Relaxed point defects in MgB9N (R-3m)

Each is one defect in a periodic cell, named by the atoms that it adds and removes. Nearby atoms may have rearranged, and its site needn't be the most stable one. Unless it was free, the lattice is the bulk crystal's, which may come from another functional.

N in place of one Mg atom (B72Mg7N9, charge -1), relaxed in r2SCAN:
88
Lattice="-5.4778 -3.1626 6.6625 0 6.3252 6.6625 -5.4778 3.1626 -6.6625" pbc="T T T"
B -6.36 2.761 -5.439
B -4.593 2.683 -5.315
B -5.478 4.244 -5.334
B -7.33 2.151 -4.311
B -5.501 5.368 -4.062
B -3.607 2.089 -4.045
N -5.475 3.175 -0.522
B -5.474 1.716 -0.281
B -6.727 3.911 -0.307
B -4.213 3.911 -0.332
B -1.435 0.907 0.25
B -9.488 0.873 0.308
B -4.014 0.865 0.333
B -2.743 3.099 0.313
B -6.751 5.612 0.312
B -4.188 5.604 0.279
B -5.466 7.853 0.289
B -6.909 0.843 0.431
B -8.197 3.089 0.36
N -2.724 1.617 0.644
N -5.465 6.365 0.582
N -8.21 1.603 0.702
B -3.615 4.271 1.35
B -1.853 4.267 1.344
B -2.735 5.792 1.342
B -6.321 -0.508 1.433
B -4.555 -0.482 1.386
B -5.454 1.039 1.405
B -9.095 4.26 1.358
B -7.324 4.273 1.375
B -8.222 5.79 1.352
B -7.334 -1.088 2.632
B -3.554 -0.982 2.645
B -5.449 2.202 2.623
B -10.098 3.71 2.594
B -6.326 3.697 2.617
B -4.585 3.71 2.627
B -0.87 3.719 2.602
Mg -5.133 6.243 2.623
B -8.228 6.911 2.607
B -2.729 6.914 2.613
Mg -8.667 1.336 2.727
Mg -2.621 1.571 2.738
N -6.709 7.403 3.063
Mg -5.634 0.124 3.891
Mg -2.693 4.728 3.932
B -10.11 2.696 4.047
B -6.334 2.688 4.047
Mg -8.204 4.54 3.955
B -8.23 -0.592 4.071
B -2.931 -0.538 4.129
B -4.585 2.696 4.066
B -0.862 2.693 4.054
B -5.466 4.198 4.088
B -3.606 7.421 4.083
B -7.389 7.273 4.311
B -8.216 0.579 5.296
B -2.708 0.572 5.336
B -9.096 2.11 5.282
B -7.32 2.121 5.299
B -3.603 2.122 5.314
B -1.84 2.112 5.303
B -4.608 6.857 5.333
B -5.473 5.321 5.362
B -6.387 6.807 5.487
N -5.467 0.042 5.982
N -8.2 4.767 6.037
N -2.725 4.777 6.001
B -5.462 -1.436 6.312
B -6.758 0.776 6.333
B -4.178 0.764 6.34
B -8.208 3.28 6.339
B -2.718 3.288 6.343
B -9.485 5.524 6.336
B -1.434 5.539 6.283
B -6.912 5.48 6.439
B -4.012 5.517 6.358
B -6.752 2.447 6.981
B -4.18 2.438 6.986
B -5.449 4.66 7.032
N -5.46 3.173 7.339
Mg -5.553 3.15 9.424
B -5.474 1.051 10.7
B -7.336 4.25 10.707
B -3.589 4.249 10.721
B -5.451 2.181 11.947
B -6.332 3.719 11.929
B -4.582 3.713 11.956

N in place of one Mg atom (B72Mg7N9, charge -3), loosely relaxed in r2SCAN:
88
Lattice="-5.4778 -3.1626 6.6625 0 6.3252 6.6625 -5.4778 3.1626 -6.6625" pbc="T T T"
B -6.37 2.643 -5.442
B -4.597 2.645 -5.327
B -5.484 4.183 -5.327
B -7.315 2.087 -4.216
B -3.607 2.071 -4.055
B -5.484 5.333 -4.057
N -6.722 2.476 -2.906
N -5.492 3.158 -0.474
B -5.474 1.695 -0.297
B -6.753 3.902 -0.3
B -4.228 3.885 -0.31
B -9.501 0.841 0.309
B -6.922 0.831 0.348
B -4.025 0.833 0.332
B -1.446 0.844 0.26
B -8.225 3.082 0.35
B -2.75 3.065 0.325
B -6.773 5.587 0.327
B -4.198 5.574 0.322
B -5.47 7.812 0.258
N -5.481 6.336 0.643
N -8.221 1.581 0.682
N -2.728 1.573 0.65
B -1.857 4.234 1.342
B -2.741 5.766 1.342
B -6.36 -0.525 1.362
B -4.589 -0.538 1.366
B -5.471 1.004 1.373
B -9.115 4.248 1.365
B -3.621 4.236 1.363
B -7.348 4.252 1.371
B -8.238 5.787 1.366
B -7.338 -1.095 2.602
B -3.619 -1.07 2.639
B -5.481 2.156 2.611
B -10.096 3.685 2.603
B -6.357 3.67 2.613
B -4.617 3.663 2.609
B -0.868 3.688 2.595
B -8.209 6.889 2.642
B -2.721 6.893 2.595
Mg -2.319 1.294 2.725
Mg -5.5 6.728 2.728
Mg -8.439 1.45 2.787
Mg -5.353 0.025 3.878
Mg -2.775 4.714 3.859
Mg -8.159 4.828 3.877
B -6.364 2.657 4.046
B -8.225 -0.601 4.053
B -10.11 2.667 4.052
B -4.615 2.658 4.052
B -0.864 2.676 4.058
B -5.489 4.171 4.052
B -7.269 7.447 4.146
B -3.593 7.403 4.058
B -2.7 -0.531 4.156
B -8.24 0.546 5.303
B -9.124 2.079 5.302
B -7.345 2.086 5.301
B -3.643 2.111 5.329
B -1.858 2.09 5.313
B -5.473 5.287 5.327
B -4.593 6.839 5.317
B -2.785 0.591 5.368
B -6.352 6.795 5.361
N -5.482 0.009 5.989
N -8.212 4.738 5.987
N -2.735 4.748 5.965
B -5.469 -1.478 6.321
B -6.779 0.741 6.325
B -8.226 3.249 6.325
B -2.737 3.265 6.337
B -9.494 5.492 6.32
B -4.02 5.489 6.337
B -1.436 5.496 6.257
B -4.207 0.765 6.365
B -6.922 5.471 6.358
B -6.771 2.418 6.981
B -4.205 2.427 6.999
B -5.482 4.64 6.995
N -5.491 3.16 7.335
Mg -5.305 3.275 9.418
B -5.476 1.032 10.679
B -7.322 4.231 10.678
B -3.591 4.246 10.7
B -5.459 2.155 11.921
B -6.34 3.683 11.921
B -4.571 3.686 11.946

N in place of one Mg atom (B72Mg7N9, charge +2, atomic moments summing to 0.7 μB), loosely relaxed in r2SCAN:
88
Lattice="-5.4778 -3.1626 6.6625 0 6.3252 6.6625 -5.4778 3.1626 -6.6625" pbc="T T T"
B -5.435 4.274 -5.303
B -4.572 2.698 -5.243
B -6.365 2.828 -5.245
B -3.593 2.091 -4.016
B -5.48 5.373 -4.03
N -5.462 3.167 -0.461
B -5.454 1.687 -0.304
B -6.741 3.908 -0.301
B -4.177 3.922 -0.321
B -3.991 0.848 0.314
B -9.477 0.865 0.332
B -1.455 0.901 0.283
B -2.72 3.089 0.306
B -6.748 5.591 0.326
B -4.176 5.602 0.32
B -6.913 0.847 0.351
B -8.21 3.056 0.354
B -5.466 7.79 0.379
N -2.724 1.615 0.626
N -8.193 1.58 0.681
N -5.467 6.331 0.681
B -4.553 -0.512 1.341
B -8.21 5.715 1.339
B -2.724 5.783 1.35
B -6.332 -0.508 1.367
B -5.44 1.023 1.379
B -9.098 4.215 1.359
B -7.314 4.219 1.373
B -3.607 4.248 1.362
B -1.838 4.253 1.351
B -7.262 7.916 2.205
B -3.54 -1.117 2.545
B -7.326 -1.089 2.602
B -5.445 2.164 2.613
B -10.094 3.711 2.625
B -6.32 3.658 2.613
B -4.573 3.673 2.625
B -0.868 3.711 2.635
B -2.717 6.903 2.616
Mg -8.551 1.387 2.745
Mg -2.621 1.835 2.701
B -8.223 6.725 2.665
N -2.042 -0.27 2.758
Mg -5.198 6.182 2.765
Mg -5.706 0.139 3.942
B -6.328 2.662 4.047
Mg -8.204 4.441 3.959
Mg -2.688 4.756 3.958
B -8.202 -0.593 4.072
B -10.1 2.687 4.068
B -4.574 2.656 4.062
B -0.844 2.675 4.08
B -5.446 4.162 4.071
B -7.381 7.188 4.099
B -3.578 7.42 4.072
B -2.645 -0.569 4.161
B -8.208 0.566 5.301
B -9.105 2.111 5.303
B -7.327 2.107 5.302
B -3.594 2.082 5.313
B -1.817 2.098 5.317
B -5.453 5.309 5.314
B -4.555 6.847 5.307
B -6.322 6.857 5.323
B -2.716 0.551 5.359
N -5.465 0.023 6.002
N -8.213 4.767 6.041
N -2.723 4.751 6.034
B -5.458 -1.445 6.338
B -6.747 0.767 6.345
B -2.72 3.255 6.345
B -4.01 5.492 6.343
B -1.489 5.53 6.348
B -4.181 0.741 6.355
B -8.205 3.276 6.353
B -9.475 5.517 6.387
B -6.921 5.495 6.358
B -6.746 2.438 6.974
B -4.179 2.416 6.984
B -5.458 4.649 6.984
N -5.452 3.172 7.305
Mg -5.646 3.064 9.364
B -7.312 4.24 10.71
B -3.58 4.296 10.695
B -5.482 1.035 10.757
B -5.479 2.154 12.027
B -6.331 3.707 11.966
B -4.577 3.715 11.981

N in place of one Mg atom (B72Mg7N9, charge -2, atomic moments summing to 0.6 μB), loosely relaxed in r2SCAN:
88
Lattice="-5.4778 -3.1626 6.6625 0 6.3252 6.6625 -5.4778 3.1626 -6.6625" pbc="T T T"
B -6.385 2.711 -5.458
B -4.602 2.666 -5.325
B -5.483 4.212 -5.339
B -3.595 2.086 -4.054
B -5.493 5.335 -4.061
N -6.642 2.148 -2.989
N -5.48 3.142 -0.506
B -5.476 1.678 -0.299
B -6.729 3.899 -0.302
B -4.22 3.885 -0.319
B -1.443 0.874 0.235
B -9.493 0.847 0.306
B -4.021 0.829 0.32
B -8.199 3.069 0.34
B -2.745 3.073 0.308
B -6.752 5.592 0.335
B -4.198 5.579 0.333
B -5.474 7.829 0.271
B -6.916 0.809 0.382
N -2.732 1.584 0.622
N -8.208 1.575 0.685
N -5.474 6.354 0.669
B -1.85 4.233 1.341
B -2.734 5.762 1.345
B -6.337 -0.539 1.396
B -4.574 -0.53 1.376
B -5.46 1.001 1.377
B -9.094 4.234 1.353
B -7.327 4.246 1.371
B -3.616 4.234 1.359
B -8.217 5.778 1.354
B -1.913 -0.929 2.395
B -7.336 -1.1 2.613
B -3.597 -1.051 2.645
B -5.471 2.149 2.612
B -10.089 3.683 2.594
B -6.333 3.664 2.614
B -4.605 3.663 2.612
B -0.871 3.69 2.603
B -8.259 6.899 2.609
B -2.725 6.899 2.592
Mg -2.625 1.615 2.719
Mg -5.496 6.946 2.729
Mg -8.51 1.437 2.77
Mg -5.558 0.048 3.878
Mg -8.112 4.747 3.905
Mg -2.809 4.777 3.874
B -6.347 2.64 4.045
B -10.107 2.669 4.048
B -8.226 -0.599 4.06
B -2.605 -0.561 4.091
B -4.596 2.645 4.052
B -0.857 2.676 4.056
B -5.472 4.153 4.065
B -3.595 7.404 4.064
B -7.369 7.305 4.264
B -8.23 0.556 5.3
B -2.706 0.572 5.33
B -9.121 2.086 5.303
B -7.337 2.09 5.302
B -3.606 2.092 5.313
B -1.828 2.096 5.314
B -5.467 5.259 5.348
B -4.607 6.822 5.316
B -6.379 6.734 5.427
N -5.466 0.016 5.974
N -8.207 4.735 6.014
N -2.726 4.748 5.97
B -5.457 -1.466 6.306
B -6.764 0.748 6.325
B -4.174 0.744 6.333
B -8.223 3.248 6.336
B -2.719 3.263 6.33
B -9.489 5.496 6.326
B -4.011 5.481 6.344
B -1.436 5.511 6.253
B -6.912 5.436 6.413
B -6.76 2.414 6.981
B -4.183 2.413 6.985
B -5.461 4.619 7.023
N -5.47 3.137 7.339
Mg -5.413 3.188 9.43
B -5.465 1.033 10.682
B -7.332 4.229 10.684
B -3.596 4.272 10.707
B -5.453 2.158 11.924
B -6.333 3.69 11.913
B -4.571 3.687 11.945

N in place of one B atom (B71Mg8N9, charge -2), loosely relaxed in r2SCAN:
88
Lattice="-5.4778 -3.1626 6.6625 0 6.3252 6.6625 -5.4778 3.1626 -6.6625" pbc="T T T"
B -6.402 2.736 -5.372
B -4.625 2.693 -5.32
B -5.493 4.229 -5.347
B -3.64 2.104 -4.06
B -7.302 2.207 -4.092
B -5.483 5.34 -4.068
Mg -5.675 3.18 -2.742
N -5.501 3.166 -0.661
B -5.543 1.664 -0.392
B -6.773 3.93 -0.31
B -4.212 3.903 -0.322
B -4.056 0.831 0.247
B -1.45 0.881 0.236
B -6.96 0.828 0.288
B -9.509 0.865 0.32
B -8.212 3.097 0.342
B -2.756 3.072 0.304
B -6.755 5.611 0.32
B -4.208 5.581 0.344
B -5.487 7.848 0.309
N -2.766 1.582 0.562
N -8.222 1.6 0.667
N -5.474 6.358 0.661
B -4.566 -0.544 1.337
B -5.48 1.01 1.307
B -6.355 -0.507 1.363
B -3.634 4.221 1.361
B -1.86 4.221 1.357
B -9.076 4.274 1.387
B -7.319 4.259 1.365
B -2.749 5.749 1.373
B -8.175 5.824 1.382
B -7.355 -1.063 2.611
Mg -2.753 1.383 2.645
B -5.467 2.138 2.584
B -10.08 3.687 2.612
B -6.338 3.657 2.602
B -4.611 3.652 2.612
B -0.865 3.675 2.609
B -2.755 6.921 2.589
B -7.957 6.968 2.646
B -3.548 -1.048 2.666
Mg -8.217 1.48 2.745
Mg -5.731 6.547 2.757
Mg -5.225 0.06 3.943
Mg -2.748 4.774 3.865
B -2.759 -0.448 4.041
B -6.349 2.637 4.039
B -4.601 2.635 4.05
B -10.086 2.668 4.049
B -3.644 7.398 4.021
B -8.244 -0.584 4.062
B -0.873 2.679 4.056
B -5.48 4.136 4.055
Mg -8.158 4.513 4.06
N -7.583 6.445 4.11
B -8.816 7.435 4.225
B -6.535 6.67 5.227
B -4.692 6.811 5.224
B -8.228 0.568 5.307
B -2.75 0.601 5.328
B -9.113 2.099 5.321
B -7.338 2.098 5.316
B -3.625 2.135 5.345
B -1.86 2.125 5.318
B -5.5 5.24 5.323
N -5.464 0.041 6.01
N -2.734 4.776 5.961
N -8.235 4.71 6.128
B -5.463 -1.45 6.308
B -6.763 0.756 6.338
B -4.045 5.484 6.299
B -1.443 5.526 6.295
B -4.181 0.782 6.374
B -8.23 3.241 6.392
B -2.731 3.298 6.352
B -6.949 5.434 6.407
B -9.504 5.502 6.361
B -6.764 2.416 7.011
B -4.175 2.453 7.022
B -5.477 4.635 7.008
N -5.481 3.158 7.367
Mg -5.203 3.338 9.45
B -5.466 1.025 10.708
B -7.347 4.257 10.686
B -6.322 3.709 11.913
B -5.447 2.166 11.952
B -4.541 3.708 11.96

N in place of one B atom (B71Mg8N9, charge -1, atomic moments summing to 0.6 μB), loosely relaxed in r2SCAN:
88
Lattice="-5.4778 -3.1626 6.6625 0 6.3252 6.6625 -5.4778 3.1626 -6.6625" pbc="T T T"
B -6.37 2.707 -5.349
B -4.608 2.686 -5.315
B -5.481 4.224 -5.339
B -3.633 2.096 -4.057
B -7.332 2.281 -4.06
B -5.475 5.343 -4.068
Mg -5.629 3.22 -2.74
N -5.498 3.164 -0.661
B -5.539 1.666 -0.385
B -6.77 3.926 -0.315
B -4.21 3.9 -0.321
B -6.958 0.827 0.294
B -4.052 0.83 0.267
B -9.502 0.862 0.315
B -1.454 0.867 0.265
B -8.214 3.092 0.333
B -2.754 3.066 0.304
B -6.754 5.606 0.317
B -4.204 5.577 0.34
B -5.48 7.836 0.317
N -2.762 1.577 0.583
N -8.219 1.598 0.662
N -5.473 6.349 0.666
B -5.482 1.01 1.316
B -4.583 -0.551 1.35
B -6.361 -0.513 1.366
B -3.631 4.221 1.359
B -1.858 4.22 1.353
B -9.08 4.27 1.38
B -7.32 4.256 1.359
B -2.746 5.749 1.368
B -8.182 5.818 1.366
B -7.355 -1.07 2.615
B -5.473 2.146 2.583
B -10.077 3.688 2.612
B -6.339 3.66 2.599
B -4.607 3.656 2.614
B -0.865 3.676 2.608
B -2.753 6.913 2.592
B -8.018 6.965 2.622
B -3.564 -1.081 2.669
Mg -8.226 1.488 2.742
Mg -2.75 1.569 2.679
Mg -5.673 6.387 2.759
Mg -5.291 0.078 3.926
Mg -2.732 4.791 3.884
B -2.728 -0.396 3.991
B -6.351 2.639 4.039
Mg -8.151 4.535 4.041
B -3.645 7.393 4.026
B -8.241 -0.587 4.063
B -4.605 2.645 4.054
B -10.085 2.669 4.051
B -0.87 2.684 4.058
B -5.484 4.138 4.059
N -7.542 6.51 4.07
B -8.846 7.442 4.18
B -6.516 6.692 5.238
B -4.682 6.812 5.239
B -8.228 0.562 5.306
B -2.747 0.604 5.32
B -9.112 2.095 5.319
B -7.338 2.094 5.313
B -3.626 2.131 5.339
B -1.856 2.125 5.317
B -5.5 5.245 5.327
N -5.465 0.03 6.003
N -2.736 4.772 5.974
N -8.232 4.713 6.103
B -5.461 -1.457 6.314
B -6.763 0.749 6.335
B -2.732 3.294 6.347
B -4.042 5.481 6.313
B -1.443 5.512 6.311
B -4.184 0.776 6.365
B -8.227 3.241 6.383
B -6.949 5.435 6.399
B -9.5 5.496 6.358
B -6.763 2.412 7.004
B -4.181 2.449 7.013
B -5.482 4.63 7.007
N -5.483 3.155 7.359
Mg -5.289 3.279 9.449
B -5.465 1.025 10.709
B -7.354 4.247 10.7
B -6.332 3.698 11.931
B -5.45 2.161 11.958
B -4.543 3.699 11.956

One interstitial B atom (B199Mg22N22, charge +3), relaxed in r2SCAN:
243
Lattice="-10.9556 3.1626 -6.6625 2.7389 -11.0691 -6.6625 -2.7389 -1.5813 13.325" pbc="T T T"
B -8.217 -6.883 -11.972
B -4.607 -8.976 -10.707
B -8.213 -5.75 -10.715
B -9.083 -4.238 -10.719
Mg -8.245 -7.914 -9.414
B -5.488 -8.468 -9.267
B -9.08 -5.244 -9.27
B -7.339 -5.238 -9.276
B -8.207 -3.734 -9.278
B -5.482 -7.335 -8.012
B -6.374 -5.805 -8.015
B -4.584 -5.809 -8.016
B -8.216 -2.615 -8.015
B -9.091 -1.076 -8.009
N -8.218 -7.907 -7.325
N -2.743 -7.904 -7.312
B -2.74 -9.389 -6.982
B -9.502 -7.166 -6.984
B -6.943 -7.173 -6.986
B -4.019 -7.168 -6.978
B -1.457 -7.164 -6.975
B -5.475 -4.723 -6.974
B -9.683 -2.424 -6.983
B -6.828 -2.38 -6.973
N -5.475 -3.161 -6.896
B -1.284 -10.229 -6.344
B 1.282 -10.228 -6.337
B -5.481 -8.006 -6.334
B -0.002 -8.006 -6.338
B -9.509 -5.489 -6.341
B -6.963 -5.515 -6.337
B -4.002 -5.506 -6.33
B -8.258 -3.271 -6.337
B -9.674 -0.742 -6.331
N -5.478 -9.482 -6.009
N -0.002 -9.488 -6.002
N -8.218 -4.744 -5.984
N -2.744 -4.739 -5.976
B -5.633 -3.25 -5.409
B -2.739 -10.052 -5.314
B -10.072 -6.838 -5.307
B -6.382 -6.846 -5.299
B -4.586 -6.847 -5.295
B -0.884 -6.837 -5.304
B -5.49 -5.325 -5.323
B -9.119 -2.102 -5.297
B -7.356 -2.091 -5.322
B -8.221 -0.544 -5.293
B -10.07 2.654 -5.309
B -8.225 -8.921 -4.054
B -2.734 -8.923 -4.056
B -7.358 -7.419 -4.051
B -10.106 -2.664 -4.051
B -9.092 2.096 -4.05
B -9.096 -7.409 -4.043
B -3.606 -7.418 -4.047
B -1.868 -7.409 -4.049
B -5.482 -4.22 -3.998
B -6.396 -2.636 -3.997
B -4.577 -2.642 -4.042
B -8.224 0.592 -4.043
Mg -5.467 -9.581 -3.929
Mg -0.003 -9.506 -3.922
Mg -8.44 -4.87 -3.896
Mg -2.546 -4.848 -3.893
Mg -11.042 0.044 -3.929
Mg -5.472 0.217 -3.892
Mg -5.481 -6.589 -2.694
Mg 0.035 -6.38 -2.741
Mg -2.538 -1.467 -2.706
Mg -8.458 -1.448 -2.693
B -9.087 -8.424 -2.601
B -7.345 -8.423 -2.611
B -3.608 -8.424 -2.608
B -1.866 -8.424 -2.609
B -8.227 -6.921 -2.598
B -2.731 -6.92 -2.599
B -10.111 -3.666 -2.6
B -6.362 -3.673 -2.602
B -4.594 -3.668 -2.621
B -0.846 -3.669 -2.596
B -10.968 -2.152 -2.612
B -5.474 -2.143 -2.62
B -9.096 1.09 -2.607
B -7.353 1.101 -2.596
B 0.002 -10.511 -1.352
B -0.883 -8.979 -1.352
B 0.889 -8.976 -1.352
B -8.225 -5.773 -1.358
B -2.736 -5.772 -1.357
B -9.113 -4.237 -1.359
B -7.345 -4.241 -1.367
B -3.616 -4.237 -1.37
B -1.847 -4.236 -1.357
B -10.957 -1.02 -1.352
B -5.479 -1.012 -1.369
B -10.073 0.513 -1.352
B -6.366 0.519 -1.355
B -4.592 0.519 -1.355
B -10.073 -8.982 -1.348
B -6.362 -8.986 -1.35
B -4.593 -8.985 -1.349
N -10.962 -6.326 -0.656
N -5.48 -6.331 -0.656
N 0 -6.326 -0.659
N -8.22 -1.581 -0.656
N -2.739 -1.582 -0.657
B -4.02 -10.331 -0.318
B -1.453 -10.328 -0.32
B -10.959 -7.808 -0.317
B -5.478 -7.814 -0.31
B -0.003 -7.809 -0.321
B -9.678 -5.587 -0.326
B -6.763 -5.587 -0.335
B -4.197 -5.586 -0.331
B -1.287 -5.585 -0.323
B -8.22 -3.063 -0.337
B -2.739 -3.064 -0.331
B -9.502 -0.837 -0.312
B -6.935 -0.841 -0.33
B -4.023 -0.84 -0.332
B -1.456 -0.841 -0.308
B -10.957 1.679 -0.323
B 0.001 -11.167 0.319
B -6.935 -8.65 0.321
B -9.502 -8.647 0.318
B -4.02 -8.649 0.323
B -1.457 -8.647 0.319
B -8.22 -6.428 0.311
B -2.742 -6.425 0.317
B -9.676 -3.905 0.31
B -6.762 -3.904 0.302
B -4.196 -3.904 0.305
B -1.285 -3.908 0.316
B -10.956 -1.68 0.318
B -5.48 -1.681 0.305
B 0.001 -1.68 0.325
B -9.503 0.844 0.32
B -6.932 0.84 0.318
N -8.217 -7.907 0.649
N -10.956 -3.162 0.648
N -5.48 -3.163 0.634
N -2.739 -7.906 0.657
N 0.003 -3.167 0.656
B -9.102 -5.255 1.336
B -7.33 -5.255 1.331
B -3.63 -5.253 1.342
B -1.86 -5.256 1.346
B -8.217 -3.72 1.33
B -2.742 -3.721 1.343
B -11.837 -0.513 1.35
B -6.365 -0.515 1.345
B -4.595 -0.516 1.342
B -10.957 1.022 1.349
B -6.364 -9.998 1.357
B -4.591 -9.998 1.356
B -0.886 -9.997 1.351
B -5.478 -8.468 1.355
B -0.004 -8.465 1.353
B -10.069 -0.509 1.353
B -0.885 -0.511 1.359
B -3.608 -10.559 2.616
B -1.869 -10.552 2.607
B -5.484 -7.327 2.606
B -0.014 -7.334 2.615
B -10.083 -5.822 2.597
B -6.35 -5.821 2.594
B -4.612 -5.815 2.605
B -0.887 -5.823 2.607
B -8.217 -2.589 2.594
B -2.748 -2.59 2.606
B -9.091 -1.085 2.612
B -7.341 -1.088 2.607
B -3.617 -1.082 2.604
B -1.878 -1.081 2.609
Mg -8.232 -7.94 2.721
Mg -2.738 -7.889 2.739
Mg -10.98 -3.143 2.718
Mg -5.436 -3.143 2.711
Mg -8.206 -4.738 3.69
Mg -0.077 -9.513 3.937
Mg -5.453 -9.428 3.932
Mg -2.737 -4.75 3.918
Mg -10.965 0.011 3.92
Mg -5.454 0.005 3.918
B -6.359 -6.819 4.046
B -9.085 -2.098 4.049
B -7.345 -2.1 4.05
B -1.862 -11.564 4.056
B -2.733 -10.051 4.057
B -4.615 -6.821 4.055
B -0.89 -6.821 4.057
B -5.488 -5.314 4.05
B -3.619 -2.088 4.055
B -1.881 -2.087 4.058
B -8.213 -0.593 4.061
B -2.747 -0.578 4.054
B -0.886 -12.141 5.315
B -2.746 -8.923 5.315
B -3.636 -7.39 5.317
B -1.866 -7.391 5.314
B -5.483 -4.195 5.316
B -6.373 -2.652 5.316
B -4.601 -2.657 5.313
B -0.888 -2.651 5.309
B -10.06 -2.646 5.312
B -8.216 0.547 5.315
N -2.74 -4.743 6.004
N -10.956 -0.003 6.008
N -5.476 -0.001 6.004
B -1.289 -8.745 6.345
B -2.742 -6.224 6.345
B -4.013 -4.004 6.346
B -1.455 -4.003 6.342
B -10.955 -1.475 6.347
B -5.473 -1.474 6.345
B -12.242 0.74 6.346
B -9.672 0.738 6.346
B -6.86 -3.961 6.377
B -4.192 -7.067 6.992
B -1.286 -7.065 6.981
B -5.446 -4.841 7.004
B -9.508 -2.292 6.997
B -6.914 -2.296 7.003
B -4.014 -2.318 6.987
B -1.453 -2.325 6.981
B -8.216 -0.097 6.99
N -8.214 -1.587 7.348
N -2.735 -1.58 7.315
B -1.853 -8.417 8.016
B -2.736 -6.883 8.019
B -4.564 -3.668 8.031
B -6.317 -3.648 8.021
B -5.458 -2.12 8.029
B -2.727 -5.754 9.282
B -3.582 -4.24 9.279
B -1.85 -4.245 9.275
B -5.465 -0.988 9.276
Mg -2.682 -1.556 9.394
B -1.847 -5.246 10.723
B -2.723 -3.737 10.721
B -6.338 -0.486 10.728
B -2.74 -2.606 11.98
